Relaxed structures from a DFT study of these cases:
- an O vacancy with added N near the interface of amorphous HfO2 on amorphous InGaZn4O7
- an O vacancy near the interface of amorphous HfO2 on amorphous InGaZn4O7

They can include metastable forms and reference structures, such as a clean host or a free molecule. Learned potentials proposed many of the starting structures, and made any amorphous part.

A periodic cell (Ga11Hf40In11NO156Zn44, charge +1), relaxed in r2SCAN:
263
Lattice="11 0 0 0 11 0 0 0 26.5684" pbc="T T T"
O 4.426 8.59 0.076
O 2.943 6.448 0.634
O 10.947 7.129 0.593
In 1.487 2.577 0.787
O 6.768 8.993 0.928
O 9.713 9.521 0.92
Zn 0.122 10.838 1.048
Zn 7.317 7.131 1.125
O 6.164 5.559 1.326
Zn 2.856 8.376 1.344
O 1.875 9.993 1.284
Zn 5.872 1.814 1.432
O 1.26 4.507 1.447
O 5.168 10.992 1.511
In 7.972 10.542 1.592
Zn 4.395 5.99 1.946
O 10.837 1.617 1.998
Zn 3.307 0.082 2.07
Zn 10.137 7.934 2.206
O 7.768 1.472 2.309
O 2.604 1.879 2.428
Zn 5.52 9.188 2.492
O 5.366 3.258 2.603
O 8.864 4.146 2.693
Zn 6.894 4.376 2.716
Ga 9.274 2.383 2.763
O 8.389 7.272 2.809
O 4.226 7.825 2.798
Zn 1.434 5.183 3.204
O 3.414 5.453 3.616
O 7.021 9.98 3.596
Zn 0.959 1.851 3.67
In 3.694 3.221 3.738
O 0.072 6.489 3.682
O 10.246 9.165 3.933
O 3.951 10.573 3.943
In 8.995 5.718 4.141
Zn 5.737 0.245 4.38
O 1.68 3.526 4.431
Zn 8.164 8.683 4.45
O 9.922 1.877 4.503
Ga 3.659 7.122 4.493
O 7.037 4.89 4.649
O 2.171 8.335 4.564
Zn 10.101 10.943 4.693
Ga 0.383 7.934 4.787
O 1.248 0.307 5.045
O 4.979 2.059 5.043
Ga 2.71 10.038 5.121
Zn 6.316 3.364 5.484
O 8.214 7.207 5.697
O 5.009 7.391 5.702
Zn 0.956 4.661 5.917
O 9.964 4.942 5.883
Zn 9.495 3.047 6.093
Zn 6.475 6.143 6.125
O 8.858 10.421 6.096
O 2.237 6.024 6.389
O 5.961 10.847 6.394
Ga 1.151 1.347 6.599
O 0.033 7.925 6.585
Zn 4.645 1.317 6.788
O 7.705 2.424 6.751
Zn 5.326 8.983 6.761
O 3.284 9.525 6.83
Ga 7.641 0.509 6.93
O 0.39 2.962 6.927
O 5.302 4.488 6.909
In 9.396 6.555 7.343
Zn 10.126 9.552 7.327
O 2.815 1.151 7.377
Zn 3.647 5.262 7.458
Zn 1.89 7.579 7.59
O 0.143 0.228 7.684
O 7.547 5.551 8.041
O 6.307 8.328 8.389
Ga 2.615 10.448 8.373
In 6.536 3.666 8.456
O 5.174 2.02 8.559
O 7.669 0.265 8.744
Zn 0.602 3.861 8.71
O 10.634 5.541 8.727
O 9.36 8.387 8.738
O 3.491 6.872 8.842
O 1.489 9.043 8.854
O 2.565 4.098 8.959
Zn 3.294 2.323 9.24
Ga 0.188 0.908 9.403
Zn 4.585 8.349 9.458
O 4.156 10.246 9.534
Zn 5.737 0.516 9.615
In 6.667 6.477 9.707
O 2.004 0.781 9.788
O 10.613 2.568 9.799
In 7.686 9.337 9.808
O 5.316 4.866 10.125
In 10.91 8.907 10.263
Zn 8.266 1.342 10.411
O 7.33 3.091 10.434
In 3.266 5.526 10.435
O 10.074 10.848 10.358
Ga 10.263 5.879 10.468
O 8.408 6.101 10.905
O 5.96 8.091 10.934
O 0.537 7.08 11.017
O 6.892 10.966 11.089
O 4.075 1.933 11.192
In 3.207 10.895 11.377
Zn 5.575 3.306 11.455
O 8.939 8.83 11.498
Zn 8.416 4.234 11.63
O 10.427 4.514 11.715
Zn 10.758 2.58 11.771
O 1.516 9.761 11.893
O 2.306 4.615 12.106
O 3.708 6.951 12.086
Zn 2.003 7.919 12.148
Zn 9.404 10.592 12.238
O 9.079 1.564 12.28
Zn 2.669 2.729 12.264
Zn 8.325 7.355 12.571
Ga 5.109 8.076 12.692
O 4.561 10.013 12.747
O 1.075 1.714 12.866
Zn 6.391 10.817 12.934
Zn 0.482 5.448 13.136
O 5.156 4.068 13.234
O 6.566 7.07 13.418
Zn 3.549 5.298 13.481
O 8.192 4.081 13.553
O 6.517 1.662 13.706
Zn 1.011 10.786 13.679
O 1.332 7.148 13.755
Ga 8.291 2.257 13.851
O 9.594 6.56 13.873
O 10.178 9.96 13.892
Zn 6.555 5.146 13.974
O 3.159 2.47 14.184
Zn 10.668 8.104 14.339
O 7.155 9.63 14.261
O 10.976 4.105 14.58
O 4.551 8.183 14.635
Hf 5.006 2.414 14.835
O 2.252 9.789 14.875
Zn 4.186 10.148 14.878
Hf 1.283 2.598 14.967
O 9.285 1.497 15.17
Hf 9.362 5.151 15.374
N 3.302 5.69 15.353
Hf 2.521 7.665 15.43
Hf 8.726 10.387 15.381
Hf 6.571 7.837 15.522
O 0.86 0.832 15.559
O 7.363 5.894 15.613
O 4.783 0.701 15.932
O 1.938 5.763 16.01
O 5.218 3.822 16.147
O 0.58 8.171 16.119
O 8.488 8.36 16.081
O 8.196 3.729 16.242
O 7.473 0.557 16.5
O 2.102 3.147 16.697
O 10.125 10.102 16.746
Hf 1.264 10.263 16.838
O 5.856 9.19 16.898
O 5.518 6.635 17.032
O 9.883 6.051 17.084
Hf 3.428 4.705 17.214
O 2.936 8.756 17.152
Hf 8.751 2.061 17.291
Hf 6.708 4.79 17.466
Hf 10.071 8.061 17.475
Hf 5.868 0.126 17.674
O 10.35 3.537 17.911
O 1.978 0.663 18.017
Hf 4.538 7.959 18.173
O 10.229 1.099 18.338
O 7.36 2.983 18.436
Hf 1.002 2.31 18.467
O 3.151 6.318 18.502
O 5.004 4.357 18.567
O 0.363 9.372 18.64
O 7.819 5.913 18.798
O 8.754 8.704 18.936
O 7.607 0.431 18.957
O 4.825 9.881 18.968
O 5.071 1.501 19.135
O 2.451 3.825 19.085
Hf 9.748 5.105 19.169
O 0.315 6.819 19.32
Hf 9.432 10.651 19.577
O 5.678 7.439 19.842
Hf 4.259 3.224 20.08
Hf 1.899 5.653 20.119
Hf 7.731 7.616 20.283
O 0.809 1.876 20.437
Hf 7.355 2.067 20.421
O 8.828 3.68 20.424
O 0.225 4.449 20.433
Hf 1.107 8.766 20.381
O 2.469 10.283 20.593
Hf 4.417 10.982 20.556
O 9.13 1.191 20.878
O 2.716 7.54 20.854
O 9.104 6.387 20.996
O 10.945 10.331 21.047
O 5.952 3.468 21.1
O 3.439 1.659 21.242
O 3.492 4.85 21.286
O 8.421 9.544 21.304
O 6.254 0.51 21.36
Hf 10.305 2.821 21.499
Hf 4.736 7.399 21.685
Hf 1.667 0.695 21.888
O 4.788 9.457 21.882
O 0.036 8.009 22.085
O 6.79 7.97 22.154
O 1.31 5.846 22.36
O 5.759 5.899 22.624
Hf 6.692 10.019 22.638
O 7.697 2.476 22.689
Hf 10.068 6.106 22.743
O 1.511 3.05 22.769
Hf 9.981 9.873 22.845
O 10.854 1.075 22.941
Hf 6.463 4.06 23.031
O 10.237 4.052 23.123
O 1.639 9.723 23.077
Hf 2.746 4.475 23.153
O 3.685 7.412 23.423
Hf 1.659 7.67 23.42
O 4.543 3.461 23.61
O 8.202 5.449 23.567
O 8.326 10.797 23.614
O 9.012 8.037 23.686
O 2.388 0.963 23.849
Hf 7.099 7.098 24.119
O 5.724 0.629 24.232
Hf 0.479 2.386 24.497
O 6.183 8.943 24.483
Hf 7.73 1.473 24.606
O 0.043 6.748 24.579
O 2.457 5.693 24.783
O 10.746 9.731 24.806
Hf 4.075 1.853 24.859
Zn 9.11 4.084 24.885
O 7.133 3.512 25.016
O 9.528 2.087 25.083
Hf 1.852 10.387 25.082
O 5.634 6.083 25.252
O 2.131 8.363 25.303
O 2.359 3.006 25.432
Hf 3.932 7.105 25.465
O 10.971 4.114 25.697
Hf 9.886 8.126 25.69
O 3.688 0.018 25.799
O 8.177 7.117 25.934
Hf 5.588 10.18 26.045
O 0.834 0.931 26.066
O 7.277 0.407 26.318
Zn 5.901 4.378 26.303
O 4.998 2.636 26.433
Hf 1.076 5.674 26.352

A periodic cell (Ga11Hf40In11NO156Zn44, charge +2, net moment 1 μB), relaxed in r2SCAN:
263
Lattice="11 0 0 0 11 0 0 0 26.5684" pbc="T T T"
O 4.43 8.574 0.094
O 2.935 6.441 0.638
O 10.947 7.127 0.604
In 1.497 2.595 0.751
O 6.767 8.983 0.944
O 9.712 9.521 0.931
Zn 0.116 10.847 1.042
Zn 7.312 7.12 1.134
O 1.874 9.988 1.232
O 6.155 5.551 1.323
Zn 5.867 1.803 1.427
O 1.265 4.506 1.435
Zn 2.852 8.368 1.359
O 5.167 10.982 1.516
In 7.969 10.536 1.604
Zn 3.299 0.079 2.047
O 10.834 1.623 1.98
Zn 4.393 5.989 1.954
Zn 10.133 7.938 2.211
O 7.763 1.47 2.306
O 2.602 1.88 2.395
Zn 5.51 9.178 2.505
O 5.37 3.249 2.596
Ga 9.272 2.384 2.746
O 8.864 4.147 2.679
Zn 6.895 4.369 2.707
O 8.386 7.269 2.814
O 4.213 7.817 2.811
Zn 1.431 5.178 3.193
Zn 0.957 1.85 3.643
O 3.41 5.44 3.611
O 7.011 9.978 3.604
In 3.689 3.212 3.719
O 0.071 6.484 3.682
O 10.234 9.164 3.938
O 3.937 10.581 3.935
In 9 5.711 4.133
Zn 5.725 0.251 4.37
O 1.678 3.515 4.421
Zn 8.156 8.675 4.439
O 9.916 1.881 4.489
Ga 3.631 7.104 4.506
O 2.159 8.34 4.549
O 7.042 4.89 4.64
Zn 10.093 10.95 4.678
Ga 0.376 7.933 4.785
O 1.241 0.312 5.03
O 4.974 2.063 5.037
Ga 2.698 10.039 5.11
Zn 6.312 3.367 5.468
O 8.213 7.207 5.697
O 4.993 7.384 5.706
Zn 0.962 4.662 5.898
O 9.97 4.944 5.882
Zn 9.491 3.048 6.075
Zn 6.476 6.149 6.103
O 8.859 10.443 6.096
O 2.249 6.045 6.34
O 5.948 10.851 6.395
Ga 1.155 1.351 6.58
O 0.041 7.933 6.589
O 7.699 2.433 6.748
Zn 5.318 8.987 6.737
Zn 4.641 1.33 6.782
O 3.246 9.506 6.831
Ga 7.63 0.519 6.92
O 0.385 2.958 6.918
O 5.311 4.498 6.902
In 9.402 6.554 7.333
Zn 10.116 9.557 7.306
O 2.815 1.152 7.37
Zn 3.655 5.283 7.408
Zn 1.915 7.62 7.551
O 0.186 0.203 7.684
O 7.56 5.547 8.044
In 6.542 3.669 8.444
O 6.303 8.336 8.374
Ga 2.592 10.46 8.369
O 5.167 2.037 8.559
O 7.665 0.28 8.737
Zn 0.587 3.867 8.69
O 10.645 5.561 8.729
O 9.351 8.397 8.728
O 3.498 6.884 8.809
O 2.553 4.105 8.926
O 1.514 9.032 8.898
Zn 3.287 2.337 9.228
Ga 0.185 0.919 9.388
Zn 4.578 8.37 9.425
O 4.149 10.265 9.531
Zn 5.734 0.525 9.596
In 6.659 6.487 9.682
O 1.999 0.807 9.789
O 10.59 2.575 9.781
In 7.679 9.351 9.79
O 5.306 4.887 10.137
In 10.887 8.912 10.235
Zn 8.259 1.364 10.394
O 7.314 3.107 10.44
In 3.253 5.53 10.379
O 10.08 10.858 10.351
Ga 10.246 5.889 10.461
O 8.394 6.114 10.901
O 5.965 8.114 10.91
O 0.493 7.103 11.059
O 6.888 10.983 11.077
O 4.061 1.962 11.208
In 3.205 10.925 11.368
Zn 5.559 3.332 11.463
O 8.921 8.849 11.493
Zn 8.402 4.249 11.626
Zn 10.751 2.591 11.747
O 10.416 4.524 11.71
O 1.528 9.803 11.935
O 2.311 4.655 12.082
O 3.709 6.999 12.056
Zn 1.982 7.947 12.114
Zn 9.404 10.608 12.219
O 9.071 1.58 12.268
Zn 2.667 2.767 12.289
Zn 8.319 7.362 12.552
Ga 5.133 8.113 12.643
O 4.574 10.032 12.746
O 1.055 1.78 12.888
Zn 6.411 10.845 12.916
Zn 0.485 5.465 13.098
O 5.142 4.112 13.264
Zn 3.598 5.428 13.37
O 6.551 7.088 13.416
O 8.2 4.107 13.56
O 6.51 1.686 13.699
Zn 0.975 10.87 13.678
Ga 8.286 2.277 13.833
O 1.379 7.147 13.762
O 9.591 6.58 13.863
O 10.173 9.982 13.882
Zn 6.567 5.163 13.998
O 3.163 2.453 14.207
Zn 10.656 8.12 14.311
O 7.103 9.642 14.281
O 0.04 4.203 14.627
O 4.515 8.192 14.618
Zn 4.241 10.225 14.813
Hf 5.011 2.424 14.855
O 2.274 9.898 14.877
Hf 1.305 2.65 15.004
O 9.267 1.509 15.154
N 3.193 5.363 15.283
Hf 2.537 7.888 15.331
Hf 9.369 5.18 15.381
Hf 8.709 10.4 15.369
Hf 6.561 7.848 15.515
O 0.833 0.888 15.583
O 7.349 5.922 15.655
O 4.811 0.698 15.94
O 2.252 5.95 16.083
O 0.597 8.217 16.071
O 8.491 8.368 16.051
O 8.213 3.748 16.238
O 5.245 3.771 16.219
O 7.483 0.548 16.518
O 2.078 3.235 16.735
O 10.111 10.125 16.737
O 5.295 6.538 16.942
O 5.88 9.127 16.934
Hf 1.239 10.332 16.878
O 9.918 6.081 17.079
O 2.92 8.76 17.146
Hf 8.778 2.067 17.27
Hf 3.505 4.692 17.351
Hf 10.069 8.091 17.446
Hf 6.728 4.748 17.488
Hf 5.882 0.112 17.708
O 10.344 3.547 17.889
O 1.984 0.718 18.026
Hf 4.51 7.928 18.18
O 10.23 1.1 18.342
O 7.372 2.947 18.422
Hf 0.983 2.352 18.507
O 5.053 4.345 18.648
O 3.156 6.315 18.627
O 0.37 9.369 18.623
O 7.822 5.903 18.776
O 8.774 8.676 18.929
O 7.59 0.379 18.982
O 4.791 9.869 18.95
O 2.514 3.806 19.107
O 5.085 1.483 19.155
Hf 9.757 5.11 19.187
O 0.34 6.805 19.383
Hf 9.43 10.634 19.586
O 5.685 7.437 19.833
Hf 4.269 3.184 20.159
Hf 1.903 5.617 20.21
Hf 7.74 7.614 20.3
O 0.803 1.829 20.444
Hf 7.358 2.039 20.43
O 8.844 3.661 20.409
O 0.254 4.374 20.383
Hf 1.089 8.721 20.387
O 2.463 10.244 20.594
Hf 4.412 10.944 20.565
O 9.13 1.169 20.881
O 9.103 6.358 21.001
O 2.678 7.513 20.978
O 10.936 10.29 21.045
O 5.98 3.446 21.121
O 3.443 1.618 21.267
O 8.419 9.516 21.294
O 6.251 0.493 21.37
O 3.483 4.788 21.357
Hf 10.304 2.794 21.512
Hf 4.75 7.367 21.701
Hf 1.657 0.651 21.899
O 4.797 9.43 21.878
O 0.034 7.969 22.093
O 6.795 7.95 22.166
O 1.289 5.778 22.386
O 5.778 5.873 22.62
Hf 6.695 10.003 22.647
O 7.721 2.46 22.694
O 1.466 2.988 22.735
Hf 10.057 6.1 22.778
O 10.84 1.027 22.948
Hf 10.001 9.843 22.867
Hf 6.478 4.041 23.054
O 10.222 4.036 23.122
O 1.597 9.695 23.085
Hf 2.718 4.385 23.23
O 3.733 7.428 23.447
Hf 1.697 7.628 23.395
O 4.555 3.425 23.602
O 8.204 5.433 23.6
O 8.335 10.773 23.612
O 9.017 8.021 23.697
O 2.398 0.919 23.847
Hf 7.098 7.084 24.139
O 5.737 0.608 24.223
Hf 0.465 2.352 24.489
O 6.191 8.93 24.494
Hf 7.739 1.446 24.61
O 0.048 6.742 24.589
Hf 4.09 1.809 24.843
O 2.457 5.707 24.773
O 10.738 9.738 24.84
Zn 9.114 4.064 24.909
O 7.133 3.48 25.031
O 9.53 2.068 25.103
Hf 1.854 10.355 25.098
O 2.368 3.034 25.326
O 5.636 6.056 25.252
O 2.137 8.338 25.29
Hf 3.942 7.095 25.48
O 10.989 4.097 25.694
Hf 9.886 8.122 25.705
O 3.699 10.992 25.797
O 8.176 7.114 25.946
O 0.864 0.945 26.066
Hf 5.595 10.158 26.06
O 7.279 0.391 26.321
Zn 5.889 4.353 26.311
Hf 1.075 5.685 26.347
O 4.968 2.617 26.431

A periodic cell (Ga11Hf40In11NO156Zn44, charge -1), relaxed in r2SCAN:
263
Lattice="11 0 0 0 11 0 0 0 26.5684" pbc="T T T"
O 4.388 8.594 0.141
O 10.947 7.103 0.558
O 2.94 6.465 0.671
In 1.457 2.51 0.834
O 6.769 8.949 0.917
O 9.712 9.482 0.879
Zn 0.147 10.773 1.047
Zn 7.34 7.09 1.11
O 6.171 5.533 1.32
Zn 5.904 1.772 1.424
O 1.277 4.468 1.473
Zn 2.856 8.352 1.456
O 1.857 9.95 1.468
O 5.168 10.959 1.519
In 7.984 10.493 1.588
O 10.851 1.563 2.022
Zn 4.426 6.013 1.972
Zn 3.321 0.051 2.131
Zn 10.161 7.919 2.178
O 7.802 1.428 2.309
O 2.623 1.851 2.458
Zn 5.53 9.126 2.503
O 5.408 3.217 2.583
O 8.895 4.118 2.679
Zn 6.92 4.355 2.7
Ga 9.295 2.353 2.774
O 8.42 7.249 2.78
O 4.23 7.79 2.885
Zn 1.473 5.173 3.211
O 3.454 5.402 3.6
O 7.037 9.949 3.577
Zn 0.986 1.833 3.701
In 3.735 3.2 3.728
O 0.115 6.506 3.65
O 10.254 9.175 3.908
O 3.976 10.591 3.994
In 9.037 5.712 4.119
Zn 5.776 0.22 4.387
O 1.716 3.514 4.43
O 9.957 1.879 4.514
Zn 8.206 8.708 4.472
O 7.084 4.886 4.623
Ga 3.599 7.025 4.62
O 2.185 8.362 4.556
Zn 10.141 10.943 4.718
Ga 0.403 7.958 4.763
O 5.029 2.058 5.03
O 1.262 0.299 5.079
Ga 2.734 10.036 5.157
Zn 6.366 3.362 5.473
O 8.273 7.205 5.666
O 5.038 7.379 5.716
Zn 1.045 4.698 5.893
O 10.043 4.966 5.855
Zn 9.56 3.072 6.103
Zn 6.52 6.151 6.094
O 8.878 10.384 6.085
O 2.382 6.105 6.199
O 5.991 10.832 6.383
Ga 1.182 1.369 6.622
O 0.096 7.95 6.572
O 7.766 2.421 6.719
Zn 4.684 1.311 6.77
Zn 5.31 8.96 6.818
Ga 7.674 0.499 6.921
O 0.469 3.019 6.913
O 5.337 4.498 6.866
O 3.278 9.5 6.875
In 9.459 6.593 7.321
O 2.853 1.139 7.369
Zn 3.719 5.352 7.449
Zn 10.204 9.59 7.361
Zn 2.002 7.704 7.538
O 0.052 0.358 7.676
O 7.609 5.557 7.954
In 6.57 3.686 8.42
O 6.269 8.353 8.411
O 5.228 2.037 8.505
Ga 2.679 10.488 8.464
O 7.682 0.284 8.732
Zn 0.642 3.916 8.701
O 10.669 5.583 8.713
O 3.48 6.918 8.744
O 9.375 8.421 8.728
O 1.427 9.158 8.807
O 2.596 4.186 8.883
Zn 3.316 2.402 9.195
Ga 0.235 0.973 9.417
Zn 5.753 0.552 9.618
In 6.744 6.512 9.603
O 4.192 10.271 9.604
Zn 4.569 8.332 9.676
O 2.041 0.835 9.793
O 10.672 2.644 9.809
In 7.701 9.378 9.819
O 5.347 4.951 10.029
In 10.916 8.996 10.283
O 10.072 10.946 10.349
Zn 8.294 1.398 10.403
O 7.378 3.163 10.396
In 3.277 5.579 10.414
Ga 10.306 5.956 10.456
O 8.458 6.138 10.859
O 6.251 8.066 10.933
O 4.059 2.169 11.026
O 0.584 7.159 10.968
O 6.94 0.052 11.094
Zn 5.576 3.404 11.356
In 3.322 0.06 11.524
O 3.743 7.363 11.546
O 9.002 8.905 11.497
Zn 8.457 4.302 11.629
O 10.488 4.609 11.724
Zn 10.792 2.673 11.771
O 1.537 9.933 11.903
Zn 2.037 8.082 12.077
O 2.438 4.735 12.163
Zn 9.433 10.682 12.236
O 9.107 1.659 12.283
Zn 2.781 2.739 12.427
Zn 8.251 7.431 12.51
O 4.749 9.838 12.539
Ga 5.165 8.04 12.59
Zn 6.403 10.831 12.939
O 1.044 1.904 12.98
Zn 0.662 5.49 13.071
O 5.156 3.992 13.177
O 3.758 0.992 13.435
O 6.503 7.018 13.404
O 8.194 4.14 13.546
O 1.379 7.237 13.661
Zn 1.04 10.944 13.693
O 6.581 1.628 13.809
Zn 3.522 5.036 13.846
Ga 8.296 2.313 13.86
O 9.509 6.726 13.863
O 10.2 10.044 13.881
Zn 6.475 5.094 13.979
Zn 10.724 8.178 14.266
O 7.182 9.592 14.251
O 2.967 3.155 14.448
O 10.946 4.327 14.609
O 4.518 8.26 14.609
Zn 4.07 10.305 14.577
Hf 4.842 2.239 14.704
O 2.181 9.837 14.878
Hf 1.13 2.746 15.031
O 9.318 1.559 15.183
Hf 9.285 5.306 15.311
Hf 2.559 7.722 15.35
Hf 8.732 10.354 15.372
N 3.081 5.809 15.502
Hf 6.507 7.857 15.507
O 0.927 0.919 15.637
O 7.267 5.91 15.591
O 4.761 0.694 16.023
O 5.144 3.766 16.055
O 0.61 7.999 16.088
O 8.448 8.37 16.115
O 8.224 3.795 16.232
O 7.532 0.491 16.548
O 10.22 10.035 16.642
Hf 1.302 10.284 16.837
O 1.823 3.328 16.856
O 5.45 6.595 17.039
O 5.842 9.129 16.958
Hf 3.372 4.685 17.126
O 9.819 6.041 17.107
O 2.894 8.755 17.148
Hf 8.75 2.098 17.213
Hf 6.605 4.729 17.374
Hf 10.093 8.043 17.436
Hf 5.838 0.069 17.661
O 1.941 0.681 18.088
O 10.257 3.523 18.078
Hf 4.452 7.918 18.162
O 10.14 1.041 18.317
O 7.254 2.85 18.327
O 3.019 6.236 18.442
Hf 0.911 2.292 18.527
O 4.918 4.279 18.525
O 0.354 9.35 18.62
O 7.702 5.826 18.762
O 8.759 8.643 18.924
O 7.47 0.247 19.019
O 4.716 9.867 18.959
O 5.086 1.483 19.209
Hf 9.582 5.116 19.194
O 2.295 3.776 19.291
O 0.272 6.791 19.332
Hf 9.34 10.594 19.56
O 5.61 7.417 19.834
Hf 4.191 3.229 20.08
Hf 1.837 5.651 20.132
Hf 7.198 1.971 20.302
Hf 7.648 7.652 20.28
O 8.637 3.622 20.387
Hf 1.05 8.757 20.374
O 0.609 1.971 20.53
O 2.382 10.293 20.575
Hf 4.346 10.95 20.558
O 2.694 7.556 20.738
O 10.923 4.649 20.771
O 8.963 1.1 20.851
O 8.966 6.384 20.965
O 10.857 10.317 21.044
O 5.895 3.383 21.127
O 3.33 1.648 21.186
O 3.592 4.997 21.231
O 8.334 9.495 21.292
O 6.152 0.499 21.434
Hf 9.992 2.723 21.575
Hf 4.684 7.332 21.672
Hf 1.578 0.708 21.843
O 4.704 9.413 21.887
O 10.95 7.95 22.063
O 6.702 7.95 22.16
O 1.394 5.882 22.351
Hf 10.207 5.871 22.49
O 7.867 2.51 22.692
O 5.761 5.851 22.66
Hf 6.594 10.004 22.696
Hf 9.885 9.839 22.847
O 1.727 3.199 22.94
O 10.829 1.116 22.958
Hf 6.54 4.031 22.985
O 1.6 9.705 23.014
O 10.3 3.905 23.224
Hf 2.944 4.627 23.161
O 3.587 7.26 23.386
Hf 1.559 7.685 23.435
O 8.281 5.45 23.47
O 4.623 3.447 23.641
O 8.276 10.849 23.567
O 2.364 0.958 23.793
O 8.846 8.223 23.775
Hf 7.104 7.049 24.094
O 5.719 0.576 24.244
Hf 0.526 2.442 24.485
O 10.977 6.705 24.489
O 6.064 8.869 24.506
Hf 7.757 1.474 24.655
O 10.755 9.672 24.759
Hf 4.058 1.848 24.858
Zn 9.129 4.11 24.914
O 2.473 5.636 24.877
O 7.169 3.541 24.992
Hf 1.825 10.402 25.011
O 9.539 2.067 25.129
O 5.597 6.093 25.269
O 2.138 8.383 25.273
Hf 3.906 7.134 25.483
O 2.387 2.894 25.57
Hf 9.851 8.076 25.64
O 10.98 4.084 25.752
O 3.655 10.995 25.775
O 8.185 6.987 25.916
O 0.813 0.866 26.057
Hf 5.557 10.158 26.06
O 7.278 0.368 26.325
Zn 5.894 4.375 26.275
O 5.082 2.585 26.394
Hf 1.084 5.634 26.399
